Relaxed structures from a DFT study of NMe3 adsorbed on bare Rh(111)

They can include metastable forms and reference structures, such as a clean host or a free molecule. Learned potentials proposed many of the starting structures, and made any amorphous part.

A slab (C3H9NRh64), relaxed in r2SCAN+rVV10 with the first 32 atoms held:
77
Lattice="10.7142 0 0 -5.3571 9.2788 0 0 0 27" pbc="T T F"
Rh 0 1.546 5
Rh 2.679 1.546 5
Rh 5.357 1.546 5
Rh 8.036 1.546 5
Rh -1.339 3.866 5
Rh 1.339 3.866 5
Rh 4.018 3.866 5
Rh 6.696 3.866 5
Rh -2.679 6.186 5
Rh 0 6.186 5
Rh 2.679 6.186 5
Rh 5.357 6.186 5
Rh -4.018 8.506 5
Rh -1.339 8.506 5
Rh 1.339 8.506 5
Rh 4.018 8.506 5
Rh 1.339 0.773 7.187
Rh 4.018 0.773 7.187
Rh 6.696 0.773 7.187
Rh 9.375 0.773 7.187
Rh 0 3.093 7.187
Rh 2.679 3.093 7.187
Rh 5.357 3.093 7.187
Rh 8.036 3.093 7.187
Rh -1.339 5.413 7.187
Rh 1.339 5.413 7.187
Rh 4.018 5.413 7.187
Rh 6.696 5.413 7.187
Rh -2.679 7.732 7.187
Rh 0 7.732 7.187
Rh 2.679 7.732 7.187
Rh 5.357 7.732 7.187
Rh 5.353 -0.001 9.331
Rh 10.71 0.002 9.335
Rh -1.342 2.326 9.335
Rh 1.332 2.327 9.335
Rh 4.012 2.322 9.335
Rh 6.692 2.322 9.335
Rh -2.68 4.643 9.331
Rh 2.671 4.644 9.33
Rh 5.352 4.643 9.335
Rh -4.017 6.961 9.335
Rh 4.008 6.962 9.336
Rh -2.68 9.277 9.335
Rh 2.672 9.277 9.334
Rh -0.004 4.656 9.359
Rh -1.333 6.955 9.358
Rh 1.323 6.955 9.359
Rh -0.008 1.547 11.491
Rh 2.669 1.551 11.491
Rh 5.35 1.556 11.487
Rh 8.028 1.551 11.494
Rh -1.354 3.859 11.479
Rh 1.34 3.855 11.482
Rh 4.015 3.868 11.488
Rh 6.685 3.868 11.487
Rh -2.705 6.192 11.482
Rh 2.688 6.191 11.482
Rh 5.349 6.191 11.491
Rh -4.031 8.513 11.492
Rh -1.357 8.525 11.482
Rh 1.338 8.521 11.479
Rh 4.014 8.512 11.491
Rh -0.007 6.19 11.659
N -0.015 6.194 13.855
H -1.215 4.466 14.027
H 1.198 4.474 14.028
H -2.111 6.004 14.023
H 2.082 6.019 14.029
H -0.912 8.099 14.024
H 0.868 8.105 14.026
C -1.209 5.5 14.38
C 1.183 5.508 14.382
C -0.02 7.576 14.38
H -1.192 5.514 15.479
H 1.163 5.52 15.481
H -0.021 7.554 15.478

A slab (C3H9NRh64), relaxed in rev-vdW-DF2 with the first 32 atoms held:
77
Lattice="10.7806 0 0 -5.3903 9.3363 0 0 0 27.1674" pbc="T T F"
Rh 0 1.556 5.031
Rh 2.696 1.556 5.031
Rh 5.39 1.556 5.031
Rh 8.086 1.556 5.031
Rh -1.347 3.89 5.031
Rh 1.347 3.89 5.031
Rh 4.043 3.89 5.031
Rh 6.737 3.89 5.031
Rh -2.696 6.224 5.031
Rh 0 6.224 5.031
Rh 2.696 6.224 5.031
Rh 5.39 6.224 5.031
Rh -4.043 8.559 5.031
Rh -1.347 8.559 5.031
Rh 1.347 8.559 5.031
Rh 4.043 8.559 5.031
Rh 1.347 0.778 7.232
Rh 4.043 0.778 7.232
Rh 6.737 0.778 7.232
Rh 9.433 0.778 7.232
Rh 0 3.112 7.232
Rh 2.696 3.112 7.232
Rh 5.39 3.112 7.232
Rh 8.086 3.112 7.232
Rh -1.347 5.447 7.232
Rh 1.347 5.447 7.232
Rh 4.043 5.447 7.232
Rh 6.738 5.447 7.232
Rh -2.696 7.78 7.232
Rh 0 7.78 7.232
Rh 2.696 7.78 7.232
Rh 5.39 7.78 7.232
Rh 5.386 0 9.392
Rh 8.078 0 9.395
Rh 10.776 0.003 9.396
Rh -1.351 2.34 9.395
Rh 1.34 2.341 9.396
Rh 4.037 2.337 9.396
Rh 6.733 2.337 9.396
Rh -2.698 4.672 9.392
Rh -0.005 4.686 9.42
Rh 2.687 4.673 9.391
Rh 5.385 4.672 9.396
Rh -4.043 7.005 9.395
Rh -1.341 6.999 9.42
Rh 1.33 6.998 9.42
Rh 4.033 7.006 9.396
Rh -2.698 9.335 9.395
Rh -1.361 3.883 11.549
Rh 1.347 8.574 11.549
Rh -0.008 1.557 11.563
Rh 2.686 1.56 11.562
Rh 5.383 1.565 11.559
Rh 8.079 1.56 11.566
Rh 1.349 3.879 11.553
Rh 4.04 3.892 11.56
Rh 6.727 3.892 11.559
Rh -2.72 6.23 11.553
Rh 2.705 6.229 11.553
Rh 5.382 6.23 11.563
Rh -4.055 8.565 11.563
Rh -1.365 8.578 11.553
Rh 4.038 8.565 11.563
Rh -0.006 6.228 11.735
N -0.01 6.231 13.96
H -1.23 4.502 14.127
H 1.194 4.491 14.128
H 2.097 6.039 14.127
H -2.119 6.058 14.126
H 0.894 8.144 14.126
H -0.898 8.151 14.126
C -1.214 5.543 14.485
C 1.187 5.532 14.486
C -0.004 7.617 14.485
H 1.17 5.543 15.593
H -1.197 5.553 15.592
H -0.005 7.598 15.592

A slab (C3H9NRh64), relaxed in vdW-DF2 with the first 32 atoms held:
77
Lattice="11.1738 0 0 -5.5869 9.6768 0 0 0 28.1583" pbc="T T F"
Rh 0 1.612 5.215
Rh 2.794 1.612 5.215
Rh 5.587 1.612 5.215
Rh 8.381 1.612 5.215
Rh -1.396 4.032 5.215
Rh 1.396 4.032 5.215
Rh 4.19 4.032 5.215
Rh 6.983 4.032 5.215
Rh -2.794 6.451 5.215
Rh 0 6.451 5.215
Rh 2.794 6.451 5.215
Rh 5.587 6.451 5.215
Rh -4.19 8.871 5.215
Rh -1.396 8.871 5.215
Rh 1.396 8.871 5.215
Rh 4.19 8.871 5.215
Rh 1.396 0.806 7.495
Rh 4.19 0.806 7.495
Rh 6.983 0.806 7.495
Rh 9.777 0.806 7.495
Rh 0 3.226 7.495
Rh 2.794 3.226 7.495
Rh 5.587 3.226 7.495
Rh 8.381 3.226 7.495
Rh -1.396 5.645 7.495
Rh 1.396 5.645 7.495
Rh 4.19 5.645 7.495
Rh 6.983 5.645 7.495
Rh -2.794 8.064 7.495
Rh 0 8.064 7.495
Rh 2.794 8.064 7.495
Rh 5.587 8.064 7.495
Rh 11.169 0.003 9.732
Rh -1.399 2.426 9.732
Rh 1.388 2.426 9.732
Rh 4.184 2.422 9.734
Rh 6.979 2.422 9.734
Rh -2.795 4.843 9.729
Rh 2.785 4.843 9.728
Rh 5.581 4.843 9.734
Rh -4.19 7.261 9.732
Rh 4.179 7.261 9.733
Rh -2.796 9.675 9.732
Rh -0.005 9.675 9.729
Rh 2.786 9.676 9.732
Rh -0.005 4.86 9.767
Rh -1.387 7.252 9.766
Rh 1.375 7.251 9.767
Rh -0.008 1.613 11.983
Rh 2.784 1.617 11.984
Rh 5.579 1.622 11.98
Rh 8.373 1.618 11.988
Rh -1.413 4.022 11.966
Rh 1.399 4.019 11.97
Rh 4.186 4.034 11.981
Rh 6.972 4.034 11.98
Rh -2.823 6.457 11.97
Rh 2.806 6.455 11.971
Rh 5.578 6.457 11.984
Rh -4.203 8.878 11.983
Rh -1.416 8.893 11.971
Rh 1.398 8.889 11.966
Rh 4.186 8.877 11.983
Rh -0.008 6.456 12.208
N -0.014 6.459 14.568
H 1.163 4.694 14.738
H -1.287 4.761 14.742
H 2.093 6.206 14.743
H -2.132 6.322 14.734
H -0.849 8.411 14.739
H 0.926 8.362 14.736
C 1.182 5.723 15.097
C -1.251 5.792 15.094
C 0.025 7.865 15.094
H 1.168 5.728 16.195
H -1.242 5.803 16.193
H 0.027 7.851 16.193
